Relaxed surfaces of CuIrO4 (Cmmm)

Miller indices refer to the conventional cell with roughly a = 6.3 Å, b = 6.5 Å, c = 3.1 Å. A slab's termination, or an adsorbate's site, needn't be the most stable one. Unless it was free, the lattice is the bulk crystal's, which may come from another functional.

A (010) slab with O added as an adsorbate (8 Cu, 8 Ir and 33 O atoms), relaxed in RPBE with the first 36 atoms held:
49
Lattice="6.1219 0 0 0 6.2795 0 0 0 28.3087" pbc="T T F"
O 0 0 6.101
O 3.061 0 6.101
Ir 1.53 0 7.331
Ir 4.591 0 7.331
O 1.53 1.912 7.269
O 4.591 1.912 7.269
O 1.53 4.367 7.269
O 4.591 4.367 7.269
Cu 0 3.14 7.465
Cu 3.061 3.14 7.465
O 0 0 8.565
O 3.061 0 8.565
O 0 3.14 9.826
O 3.061 3.14 9.826
O 1.53 1.247 11.034
O 4.591 1.247 11.034
O 1.53 5.032 11.034
O 4.591 5.032 11.034
Cu 0 0 11.144
Cu 3.061 0 11.144
Ir 1.53 3.14 11.088
Ir 4.591 3.14 11.088
O 0 3.14 12.339
O 3.061 3.14 12.339
O 0 0 13.47
O 3.061 0 13.47
Ir 1.53 0 14.721
Ir 4.591 0 14.721
Cu 0 3.14 14.664
Cu 3.061 3.14 14.664
O 1.53 1.893 14.775
O 4.591 1.893 14.775
O 1.53 4.387 14.775
O 4.591 4.387 14.775
O 0 0 15.982
O 3.061 0 15.982
O 0.032 3.426 17.49
O 3.029 3.426 17.49
O 4.591 1.432 18.176
Cu 3.122 0.218 18.286
Cu 6.06 0.218 18.286
O 1.53 1.387 18.408
Ir 4.591 3.302 18.687
O 4.591 5.198 18.746
O 1.53 5.334 18.682
Ir 1.53 3.204 18.75
O 3.174 2.942 19.913
O 6.009 2.942 19.913
O 1.53 4.854 19.992

A (010) slab with O added as an adsorbate (8 Cu, 8 Ir and 33 O atoms), relaxed in RPBE with the first 36 atoms held:
49
Lattice="6.1219 0 0 0 6.2795 0 0 0 28.3087" pbc="T T F"
O 0 0 6.101
O 3.061 0 6.101
Ir 1.53 0 7.331
Ir 4.591 0 7.331
O 1.53 1.912 7.269
O 4.591 1.912 7.269
O 1.53 4.367 7.269
O 4.591 4.367 7.269
Cu 0 3.14 7.465
Cu 3.061 3.14 7.465
O 0 0 8.565
O 3.061 0 8.565
O 0 3.14 9.826
O 3.061 3.14 9.826
O 1.53 1.247 11.034
O 4.591 1.247 11.034
O 1.53 5.032 11.034
O 4.591 5.032 11.034
Cu 0 0 11.144
Cu 3.061 0 11.144
Ir 1.53 3.14 11.088
Ir 4.591 3.14 11.088
O 0 3.14 12.339
O 3.061 3.14 12.339
O 0 0 13.47
O 3.061 0 13.47
Ir 1.53 0 14.721
Ir 4.591 0 14.721
Cu 0 3.14 14.664
Cu 3.061 3.14 14.664
O 1.53 1.893 14.775
O 4.591 1.893 14.775
O 1.53 4.387 14.775
O 4.591 4.387 14.775
O 0 0 15.982
O 3.061 0 15.982
O 3.058 3.14 17.167
O 6.118 3.14 17.494
Cu 6.118 0 18.183
Cu 3.058 0 18.387
O 1.563 1.216 18.504
O 4.552 1.216 18.507
O 1.563 5.063 18.504
O 4.552 5.064 18.507
Ir 1.616 3.14 18.565
Ir 4.497 3.14 18.565
O 3.057 3.14 19.817
O 0.669 3.14 20.262
O 5.444 3.14 20.263

A (010) slab with CO added as an adsorbate (1 C, 8 Cu, 8 Ir and 33 O atoms), relaxed in RPBE with the first 36 atoms held:
50
Lattice="6.1219 0 0 0 6.2795 0 0 0 28.3087" pbc="T T F"
O 0 0 6.101
O 3.061 0 6.101
Ir 1.53 0 7.331
Ir 4.591 0 7.331
O 1.53 1.912 7.269
O 4.591 1.912 7.269
O 1.53 4.367 7.269
O 4.591 4.367 7.269
Cu 0 3.14 7.465
Cu 3.061 3.14 7.465
O 0 0 8.565
O 3.061 0 8.565
O 0 3.14 9.826
O 3.061 3.14 9.826
O 1.53 1.247 11.034
O 4.591 1.247 11.034
O 1.53 5.032 11.034
O 4.591 5.032 11.034
Cu 0 0 11.144
Cu 3.061 0 11.144
Ir 1.53 3.14 11.088
Ir 4.591 3.14 11.088
O 0 3.14 12.339
O 3.061 3.14 12.339
O 0 0 13.47
O 3.061 0 13.47
Ir 1.53 0 14.721
Ir 4.591 0 14.721
Cu 0 3.14 14.664
Cu 3.061 3.14 14.664
O 1.53 1.893 14.775
O 4.591 1.893 14.775
O 1.53 4.387 14.775
O 4.591 4.387 14.775
O 0 0 15.982
O 3.061 0 15.982
O 3.06 3.142 17.236
O 0 3.142 17.301
Cu 0 0.002 18.384
Cu 3.061 0.002 18.369
Ir 1.55 3.142 18.504
Ir 4.572 3.142 18.504
O 1.542 1.229 18.558
O 4.58 1.229 18.556
O 1.542 5.056 18.559
O 4.58 5.056 18.556
O 0 3.142 19.701
O 3.061 3.142 19.773
C 6.057 0.243 22.302
O 6.085 0.454 23.421

A (010) slab with CO added as an adsorbate (1 C, 8 Cu, 8 Ir and 33 O atoms), relaxed in RPBE with the first 36 atoms held:
50
Lattice="6.1219 0 0 0 6.2795 0 0 0 28.3087" pbc="T T F"
O 0 0 6.101
O 3.061 0 6.101
Ir 1.53 0 7.331
Ir 4.591 0 7.331
O 1.53 1.912 7.269
O 4.591 1.912 7.269
O 1.53 4.367 7.269
O 4.591 4.367 7.269
Cu 0 3.14 7.465
Cu 3.061 3.14 7.465
O 0 0 8.565
O 3.061 0 8.565
O 0 3.14 9.826
O 3.061 3.14 9.826
O 1.53 1.247 11.034
O 4.591 1.247 11.034
O 1.53 5.032 11.034
O 4.591 5.032 11.034
Cu 0 0 11.144
Cu 3.061 0 11.144
Ir 1.53 3.14 11.088
Ir 4.591 3.14 11.088
O 0 3.14 12.339
O 3.061 3.14 12.339
O 0 0 13.47
O 3.061 0 13.47
Ir 1.53 0 14.721
Ir 4.591 0 14.721
Cu 0 3.14 14.664
Cu 3.061 3.14 14.664
O 1.53 1.893 14.775
O 4.591 1.893 14.775
O 1.53 4.387 14.775
O 4.591 4.387 14.775
O 0 0 15.982
O 3.061 0 15.982
O 3.046 2.94 17.21
O 0.029 2.852 17.282
Cu 3.195 6.042 17.945
Cu 6.088 6.107 18.133
O 1.572 5.044 18.201
O 4.538 1.04 18.547
Ir 4.529 2.93 18.452
Ir 1.512 3.189 18.464
O 4.655 4.797 18.544
O 1.189 1.234 19.219
O 2.985 3.036 19.666
O 0.012 2.975 19.943
C 0.409 1.659 20.262
O 0.104 1.063 21.25

A (010) slab (8 Cu, 8 Ir and 32 O atoms), relaxed in RPBE with the first 36 atoms held:
48
Lattice="6.1219 0 0 0 6.2795 0 0 0 28.3087" pbc="T T F"
O 0 0 6.101
O 3.061 0 6.101
Ir 1.53 0 7.331
Ir 4.591 0 7.331
O 1.53 1.912 7.269
O 4.591 1.912 7.269
O 1.53 4.367 7.269
O 4.591 4.367 7.269
Cu 0 3.14 7.465
Cu 3.061 3.14 7.465
O 0 0 8.565
O 3.061 0 8.565
O 0 3.14 9.826
O 3.061 3.14 9.826
O 1.53 1.247 11.034
O 4.591 1.247 11.034
O 1.53 5.032 11.034
O 4.591 5.032 11.034
Cu 0 0 11.144
Cu 3.061 0 11.144
Ir 1.53 3.14 11.088
Ir 4.591 3.14 11.088
O 0 3.14 12.339
O 3.061 3.14 12.339
O 0 0 13.47
O 3.061 0 13.47
Ir 1.53 0 14.721
Ir 4.591 0 14.721
Cu 0 3.14 14.664
Cu 3.061 3.14 14.664
O 1.53 1.893 14.775
O 4.591 1.893 14.775
O 1.53 4.387 14.775
O 4.591 4.387 14.775
O 0 0 15.982
O 3.061 0 15.982
O 0.002 3.145 17.238
O 3.063 3.144 17.305
Cu 0.003 0.003 18.382
Cu 3.064 0.004 18.373
Ir 1.513 3.143 18.507
Ir 4.614 3.143 18.507
O 1.522 1.23 18.562
O 4.606 1.23 18.564
O 1.522 5.058 18.56
O 4.605 5.058 18.562
O 3.064 3.145 19.701
O 0.003 3.147 19.774

A (010) slab with CO added as an adsorbate (1 C, 8 Cu, 8 Ir and 33 O atoms, net moment 0.1 μB), relaxed in r2SCAN with the first 24 atoms held:
50
Lattice="6.2113 0 0 0 6.2498 0 0 0 26.2483" pbc="T T F"
O 0 3.125 5.847
O 3.106 3.125 5.847
O 1.553 1.239 6.939
O 4.658 1.239 6.939
O 1.553 5.011 6.939
O 4.658 5.011 6.939
Ir 1.553 3.125 7.039
Ir 4.658 3.125 7.039
Cu 0 0 7.12
Cu 3.106 0 7.12
O 0 3.125 8.265
O 3.106 3.125 8.265
O 0 0 9.125
O 3.106 0 9.125
Cu 0 3.125 10.231
Cu 3.106 3.125 10.231
Ir 1.553 0 10.342
Ir 4.658 0 10.342
O 1.553 1.855 10.279
O 4.658 1.855 10.279
O 1.553 4.395 10.279
O 4.658 4.395 10.279
O 0 0 11.561
O 3.106 0 11.561
O 3.11 3.127 12.188
O 6.207 3.128 12.196
Ir 1.555 3.127 13.41
Ir 4.656 3.127 13.415
Cu 0.001 0.002 13.514
Cu 3.102 0.002 13.504
O 1.549 1.271 13.454
O 4.661 1.272 13.476
O 1.549 4.982 13.457
O 4.66 4.982 13.479
O 3.096 3.125 14.604
O 0.012 3.126 14.662
O 3.084 0.006 15.449
O 0.011 0.006 15.465
O 4.604 1.867 16.642
Cu 0.003 3.129 16.615
Cu 3.095 3.13 16.58
O 4.604 4.393 16.638
Ir 1.558 0.005 16.683
Ir 4.643 0.005 16.696
O 1.611 1.873 16.786
O 1.611 4.386 16.782
O 3.132 0.003 17.902
O 6.184 0.004 17.894
C 6.182 3.13 18.627
O 0.058 3.121 19.744

A (010) slab with CO added as an adsorbate (1 C, 8 Cu, 8 Ir and 33 O atoms, net moment 0.5 μB), relaxed in r2SCAN with the first 24 atoms held:
50
Lattice="6.2113 0 0 0 6.2498 0 0 0 26.2483" pbc="T T F"
O 0 3.125 5.847
O 3.106 3.125 5.847
O 1.553 1.239 6.939
O 4.658 1.239 6.939
O 1.553 5.011 6.939
O 4.658 5.011 6.939
Ir 1.553 3.125 7.039
Ir 4.658 3.125 7.039
Cu 0 0 7.12
Cu 3.106 0 7.12
O 0 3.125 8.265
O 3.106 3.125 8.265
O 0 0 9.125
O 3.106 0 9.125
Cu 0 3.125 10.231
Cu 3.106 3.125 10.231
Ir 1.553 0 10.342
Ir 4.658 0 10.342
O 1.553 1.855 10.279
O 4.658 1.855 10.279
O 1.553 4.395 10.279
O 4.658 4.395 10.279
O 0 0 11.561
O 3.106 0 11.561
O 0.001 3.167 12.194
O 3.108 3.165 12.19
O 1.552 1.285 13.441
O 4.651 1.278 13.438
Ir 1.56 3.143 13.404
Ir 4.656 3.139 13.407
Cu 3.1 0.032 13.531
Cu 6.203 0.021 13.495
O 1.551 5.001 13.537
O 4.653 4.997 13.54
O 0.005 3.075 14.637
O 3.106 3.107 14.631
O 6.202 0.122 15.465
O 3.102 0.184 15.528
Cu 6.1 3.361 16.515
Cu 3.155 3.358 16.588
O 1.498 4.372 16.634
Ir 4.728 0.217 16.699
Ir 1.559 6.233 16.703
O 4.698 2.104 16.853
O 4.602 4.615 16.915
O 1.911 1.93 17.376
O 0.078 0.172 17.879
O 3.066 0.213 18.11
C 2.688 1.506 18.418
O 3.001 2.12 19.376

A (010) slab with N added as an adsorbate (8 Cu, 8 Ir, 1 N and 32 O atoms), relaxed in RPBE with the first 36 atoms held:
49
Lattice="6.1219 0 0 0 6.2795 0 0 0 28.3087" pbc="T T F"
O 0 0 6.101
O 3.061 0 6.101
Ir 1.53 0 7.331
Ir 4.591 0 7.331
O 1.53 1.912 7.269
O 4.591 1.912 7.269
O 1.53 4.367 7.269
O 4.591 4.367 7.269
Cu 0 3.14 7.465
Cu 3.061 3.14 7.465
O 0 0 8.565
O 3.061 0 8.565
O 0 3.14 9.826
O 3.061 3.14 9.826
O 1.53 1.247 11.034
O 4.591 1.247 11.034
O 1.53 5.032 11.034
O 4.591 5.032 11.034
Cu 0 0 11.144
Cu 3.061 0 11.144
Ir 1.53 3.14 11.088
Ir 4.591 3.14 11.088
O 0 3.14 12.339
O 3.061 3.14 12.339
O 0 0 13.47
O 3.061 0 13.47
Ir 1.53 0 14.721
Ir 4.591 0 14.721
Cu 0 3.14 14.664
Cu 3.061 3.14 14.664
O 1.53 1.893 14.775
O 4.591 1.893 14.775
O 1.53 4.387 14.775
O 4.591 4.387 14.775
O 0 0 15.982
O 3.061 0 15.982
O 0.06 3.14 17.702
O 3 3.14 17.702
Cu 3.062 0 18.677
Cu 6.12 0 18.677
O 1.53 1.182 18.826
O 4.591 1.226 18.763
O 1.53 5.098 18.826
O 4.591 5.054 18.763
Ir 4.591 3.14 18.872
Ir 1.53 3.14 18.951
O 3.237 3.14 20.305
O 5.946 3.14 20.305
N 1.53 3.14 20.767

A (010) slab with N added as an adsorbate (8 Cu, 8 Ir, 1 N and 32 O atoms), relaxed in RPBE with the first 36 atoms held:
49
Lattice="6.1219 0 0 0 6.2795 0 0 0 28.3087" pbc="T T F"
O 0 0 6.101
O 3.061 0 6.101
Ir 1.53 0 7.331
Ir 4.591 0 7.331
O 1.53 1.912 7.269
O 4.591 1.912 7.269
O 1.53 4.367 7.269
O 4.591 4.367 7.269
Cu 0 3.14 7.465
Cu 3.061 3.14 7.465
O 0 0 8.565
O 3.061 0 8.565
O 0 3.14 9.826
O 3.061 3.14 9.826
O 1.53 1.247 11.034
O 4.591 1.247 11.034
O 1.53 5.032 11.034
O 4.591 5.032 11.034
Cu 0 0 11.144
Cu 3.061 0 11.144
Ir 1.53 3.14 11.088
Ir 4.591 3.14 11.088
O 0 3.14 12.339
O 3.061 3.14 12.339
O 0 0 13.47
O 3.061 0 13.47
Ir 1.53 0 14.721
Ir 4.591 0 14.721
Cu 0 3.14 14.664
Cu 3.061 3.14 14.664
O 1.53 1.893 14.775
O 4.591 1.893 14.775
O 1.53 4.387 14.775
O 4.591 4.387 14.775
O 0 0 15.982
O 3.061 0 15.982
Cu 3.228 0.409 17.815
Cu 5.991 0.448 17.85
O 1.6 0.855 18.775
O 4.559 0.768 19.057
O 0.004 3.108 19.083
O 3.076 3.319 19.282
Ir 1.543 2.325 20.019
Ir 4.607 2.389 20.119
O 0.048 1.622 21.031
O 3.041 1.844 21.176
O 1.136 4.047 21.393
O 5.019 4.058 21.411
N 0.03 4.52 21.782

A (010) slab (8 Cu, 8 Ir and 32 O atoms), relaxed in RPBE with the first 36 atoms held:
48
Lattice="6.1219 0 0 0 6.2795 0 0 0 28.3087" pbc="T T F"
O 0 0 6.101
O 3.061 0 6.101
Ir 1.53 0 7.331
Ir 4.591 0 7.331
O 1.53 1.912 7.269
O 4.591 1.912 7.269
O 1.53 4.367 7.269
O 4.591 4.367 7.269
Cu 0 3.14 7.465
Cu 3.061 3.14 7.465
O 0 0 8.565
O 3.061 0 8.565
O 0 3.14 9.826
O 3.061 3.14 9.826
O 1.53 1.247 11.034
O 4.591 1.247 11.034
O 1.53 5.032 11.034
O 4.591 5.032 11.034
Cu 0 0 11.144
Cu 3.061 0 11.144
Ir 1.53 3.14 11.088
Ir 4.591 3.14 11.088
O 0 3.14 12.339
O 3.061 3.14 12.339
O 0 0 13.47
O 3.061 0 13.47
Ir 1.53 0 14.721
Ir 4.591 0 14.721
Cu 0 3.14 14.664
Cu 3.061 3.14 14.664
O 1.53 1.893 14.775
O 4.591 1.893 14.775
O 1.53 4.387 14.775
O 4.591 4.387 14.775
O 0 0 15.982
O 3.061 0 15.982
O 3.062 3.14 17.245
O 6.121 3.14 17.245
Cu 0 0 18.348
Cu 3.061 0 18.348
O 1.53 1.228 18.534
O 4.591 1.228 18.538
Ir 1.53 3.14 18.48
Ir 4.591 3.14 18.48
O 1.53 5.051 18.534
O 4.591 5.052 18.538
O 0.001 3.14 19.709
O 3.06 3.14 19.709
